Relaxed structures: Fm-3m MgO(100) on I41/amd Mg2NF(001)

2 cells of MgO(100) on 1 of Mg2NF(001), with [010] along [100]; the film is strained by −0.7% and −0.7% in the plane and +0.6% along its normal. The learned potential PET-MAD placed the film on the substrate, for up to three pairs of terminations. DFT then relaxed up to 6 Å on each side of the interface, with the rest of the substrate held and the rest of the film rigid, and the same atoms of each slab alone.

The interface (8 F, 34 Mg, 8 N and 18 O atoms), relaxed in r2SCAN+rVV10:
68
Lattice="4.1561 0 0 0 4.1561 0 0 0 50.4" pbc="T T F"
Mg 2.074 2.078 6.804
F 4.154 2.078 6.866
N 2.074 0 7.135
Mg 4.153 4.154 7.392
Mg 2.076 4.155 9.231
N 4.155 0 9.607
F 2.077 2.076 9.664
Mg 4.154 2.077 9.996
Mg 0 0 11.739
F 2.078 0 12.107
N 0 2.078 12.107
Mg 2.078 2.078 12.476
Mg 0 2.078 14.235
F 0 0 14.604
N 2.078 2.078 14.604
Mg 2.078 0 14.973
Mg 2.078 2.078 16.732
N 2.078 0 17.101
F 0 2.078 17.101
Mg 0 0 17.469
Mg 2.078 0 19.228
N 0 0 19.597
F 2.078 2.078 19.597
Mg 0 2.078 19.966
Mg 0.001 0 21.727
N 0.001 2.078 22.095
F 2.079 0 22.203
Mg 2.079 2.078 22.468
Mg 0.001 2.079 24.377
N 2.079 2.079 24.528
F 0.001 0.001 24.734
Mg 2.079 0.001 24.737
Mg 2.08 2.079 26.705
O 2.08 0.001 26.79
O 0.002 2.079 26.808
Mg 0.002 0.001 26.901
O 0.002 0.001 28.931
Mg 2.08 0.001 28.926
Mg 0.002 2.079 28.914
O 2.08 2.079 28.915
Mg 0.002 0.001 31.035
O 2.08 0.001 31.029
O 0.002 2.079 31.029
Mg 2.08 2.079 31.024
O 0.002 0.001 33.136
Mg 2.08 0.001 33.136
Mg 0.002 2.079 33.136
O 2.08 2.079 33.136
Mg 0.002 0.001 35.242
O 2.08 0.001 35.242
O 0.002 2.079 35.242
Mg 2.08 2.079 35.242
O 0.002 0.001 37.347
Mg 2.08 0.001 37.347
Mg 0.002 2.079 37.347
O 2.08 2.079 37.347
O 2.079 0 39.437
O 0.001 2.078 39.437
Mg 2.079 2.078 39.455
Mg 0.001 4.156 39.455
O 2.078 2.077 41.537
O 0 4.155 41.537
Mg 0.001 2.077 41.556
Mg 2.079 4.155 41.556
O 0.001 2.076 43.666
Mg 2.079 2.076 43.652
Mg 0.001 4.154 43.652
O 2.079 4.154 43.666

The strained slab of Fm-3m MgO(100) alone (18 Mg and 18 O atoms), relaxed in r2SCAN+rVV10:
36
Lattice="4.1561 0 0 0 4.1561 0 0 0 30.24" pbc="T T F"
Mg 0.005 0.003 6.702
O 2.083 0.003 6.662
O 0.005 2.081 6.662
Mg 2.083 2.081 6.702
O 0.005 0.003 8.798
Mg 2.083 0.003 8.791
Mg 0.005 2.081 8.792
O 2.083 2.081 8.798
Mg 0.005 0.003 10.905
O 2.083 0.003 10.905
O 0.005 2.081 10.905
Mg 2.083 2.081 10.905
O 0.005 0.003 13.015
Mg 2.083 0.003 13.015
Mg 0.005 2.081 13.015
O 2.083 2.081 13.015
Mg 0.005 0.003 15.12
O 2.083 0.003 15.12
O 0.005 2.081 15.12
Mg 2.083 2.081 15.12
O 0.005 0.003 17.225
Mg 2.083 0.003 17.225
Mg 0.005 2.081 17.225
O 2.083 2.081 17.225
Mg 0.004 0.002 19.333
O 2.082 0.002 19.315
O 0.004 2.08 19.315
Mg 2.082 2.08 19.333
O 0.003 0.001 21.415
Mg 2.082 0.001 21.434
Mg 0.004 2.079 21.434
O 2.081 2.079 21.415
Mg 0.004 0 23.53
O 2.082 0 23.545
O 0.004 2.078 23.545
Mg 2.082 2.078 23.53
